Relaxed structures from a DFT study of interstitial C in Si3N4 (P63/m)

They can include metastable forms, forms that only their symmetry keeps from distorting, and reference structures, such as a clean host or a free molecule. Many lattices were held, and may come from another functional. Learned potentials proposed many of the starting structures, and made any amorphous part.

A supercell with the defect (1 C, 96 N and 72 Si atoms, charge +4), relaxed in r2SCAN:
169
Lattice="0 -13.173 0 11.4082 -6.5865 0 -3.8027 6.5865 11.6245" pbc="T T T"
Si 5.495 -14.542 0.526
Si 11.182 -17.035 0.686
N 8.662 -15.36 0.736
Si 10.051 -14.274 0.71
N 5.231 -12.908 0.697
N 1.317 -11.222 0.743
N 8.966 -11.203 0.722
Si 7.388 -10.496 0.715
N 0.001 -8.756 0.731
N 4.816 -8.757 0.725
N 7.599 -8.787 0.717
Si 9.197 -8.16 0.717
Si 1.603 -8.102 0.72
Si 6.223 -7.752 0.717
N 1.406 -6.38 0.718
N 9.079 -6.427 0.716
N 5.2 -4.619 0.724
Si 3.579 -4.121 0.702
N 0.986 -2.194 0.73
Si 2.256 -1.086 0.728
N 3.799 -2.192 0.914
N 10.177 -17.381 2.183
Si 8.597 -16.271 2.179
N 5.672 -15.151 2.177
N 2.359 -13.359 2.181
N 10.007 -13.36 2.18
Si 5.18 -11.962 2.178
Si 2.191 -11.607 2.181
Si 9.788 -11.642 2.18
N 3.783 -10.969 2.18
N 6.583 -10.991 2.177
Si 4.012 -9.24 2.177
N 2.421 -8.561 2.175
N 10.014 -8.591 2.184
N 6.212 -6.802 2.176
Si 8.964 -5.589 2.184
Si 1.325 -5.463 2.175
Si 6.036 -5.098 2.176
N 2.78 -4.461 2.176
N 7.636 -4.475 2.18
N -0.016 -4.401 2.179
Si 0.171 -2.703 2.182
C 4.349 -2.155 2.178
N 3.8 -2.193 3.441
N 8.664 -15.359 3.623
Si 10.052 -14.273 3.65
N 1.316 -11.222 3.619
N 8.965 -11.204 3.639
Si 7.387 -10.497 3.641
N 0.002 -8.755 3.634
N 4.816 -8.757 3.628
N 7.599 -8.788 3.632
Si 1.604 -8.101 3.628
Si 6.224 -7.753 3.636
N 1.407 -6.38 3.632
N 5.201 -4.617 3.627
N 0.986 -2.194 3.634
Si 2.256 -1.087 3.634
N 5.229 -12.91 3.657
Si -0.226 -10.448 3.678
Si 9.197 -8.16 3.653
N 9.08 -6.426 3.653
Si 3.58 -4.121 3.65
Si 5.495 -14.543 3.829
Si 5.177 -11.957 5.135
Si 2.192 -11.635 5.086
N 3.778 -10.964 5.076
N 6.582 -10.978 5.099
Si 4.01 -9.243 5.085
N 2.423 -8.557 5.074
N -1.415 -6.778 5.102
N 6.203 -6.796 5.08
Si 9.007 -5.455 5.1
Si 1.347 -5.445 5.09
Si -1.611 -5.055 5.098
Si 6.039 -5.085 5.101
N -0.01 -4.396 5.084
N 2.774 -4.418 5.091
N 7.625 -4.409 5.056
Si 0.191 -2.691 5.113
Si 7.876 -2.71 5.09
N -1.382 -1.998 5.104
N 6.287 -1.967 5.147
N 2.398 -0.206 5.071
N -1.033 2.196 5.097
N 3.819 -2.19 6.438
N 8.643 -15.358 6.541
N 5.206 -12.96 6.546
N 1.363 -11.214 6.535
N 4.822 -8.761 6.532
N 7.606 -8.777 6.546
Si 1.596 -8.104 6.523
Si 6.226 -7.743 6.54
N 1.409 -6.382 6.532
N 9.033 -6.385 6.545
N 5.192 -4.607 6.528
Si 3.61 -3.913 6.54
N 1.026 -2.182 6.538
Si 2.418 -1.162 6.541
N 8.973 -11.204 6.552
Si -0.213 -10.491 6.554
Si 7.397 -10.488 6.552
N 0.006 -8.778 6.555
Si 9.196 -8.113 6.554
Si -1.374 -7.737 6.552
Si 5.404 -1.503 6.593
Si 5.187 -12.012 8.008
N 3.802 -10.979 7.997
N 6.58 -10.991 7.995
Si 4.024 -9.265 7.984
N 2.434 -8.56 7.967
N -1.398 -6.794 8.007
N 6.194 -6.788 7.986
Si 1.382 -5.418 7.973
Si -1.593 -5.066 7.998
Si 6.019 -5.068 7.992
N -0.001 -4.389 7.995
N 2.787 -4.399 7.974
N 7.611 -4.392 7.984
Si 0.209 -2.672 7.998
Si 7.828 -2.681 7.992
N -1.372 -1.975 7.998
N 6.243 -1.971 8.008
N 2.402 -0.21 7.981
Si -2.417 1.155 7.993
Si 2.216 1.514 7.983
N -1.017 2.188 8.003
Si 7.389 -10.489 9.435
N 4.837 -8.773 9.44
Si 1.602 -8.088 9.384
Si -1.382 -7.746 9.445
Si 6.23 -7.737 9.433
N 1.411 -6.37 9.432
N 5.176 -4.608 9.434
Si 3.598 -3.902 9.426
N 1.02 -2.173 9.446
N 3.805 -2.19 9.411
Si -2.21 -1.522 9.442
Si 2.421 -1.159 9.436
N -2.393 0.203 9.441
N 5.223 0.199 9.45
N 1.386 1.971 9.445
Si -0.193 2.673 9.437
N 0.017 -8.776 9.54
N 7.607 -8.778 9.453
N -2.442 -4.628 9.453
Si 5.395 -1.524 9.45
N -2.773 4.404 9.451
N 2.482 -8.555 10.832
Si 1.375 -5.369 10.845
Si 5.203 -12.041 10.894
N 3.82 -10.995 10.928
N 6.572 -10.98 10.895
Si 4.072 -9.296 10.891
N -1.402 -6.793 10.914
N 6.185 -6.778 10.884
Si 5.996 -5.056 10.887
Si -1.611 -5.047 10.899
N -0.024 -4.376 10.909
N 2.781 -4.388 10.878
N 7.597 -4.397 10.899
Si 0.205 -2.655 10.894
Si 7.799 -2.694 10.876
N -1.38 -1.97 10.899
N 6.226 -1.998 10.892
N 2.403 -0.211 10.894
Si -2.456 1.138 10.881
Si 2.236 1.501 10.875
N -1.03 2.168 10.886
